Relaxed point defects in Lu3Au3Sb4 (I-43d)

Each is one defect in a periodic cell, named by the atoms that it adds and removes. Nearby atoms may have rearranged, and its site needn't be the most stable one. Unless it was free, the lattice is the bulk crystal's, which may come from another functional.

One interstitial H atom (Au6HLu6Sb8), relaxed in r2SCAN with the lattice free:
21
Lattice="4.8682 4.8682 -4.8682 4.9204 4.9204 4.9726 4.9726 -4.9204 4.9204" pbc="T T T"
Sb 5.772 5.766 -3.936
Sb 4.062 0.852 -0.823
Sb 5.817 4.011 -0.778
Lu 7.386 1.085 0.081
Au 7.342 6.122 0.157
Sb 9.223 4.251 0.744
Au 5.007 2.401 1.313
Lu 9.827 7.42 1.447
Sb 6.573 -1.606 1.684
H 8.2 3.228 1.767
Lu 3.651 -0.013 2.443
Au 8.654 0.035 2.594
Au 11.093 4.838 2.624
Lu 6.057 4.913 2.581
Sb 3.366 3.311 3.393
Sb 6.5 1.528 3.467
Au 4.942 -2.498 3.741
Lu 9.885 2.414 3.91
Lu 7.523 -1.32 5.008
Au 7.373 3.682 4.96
Sb 8.283 1.602 6.601
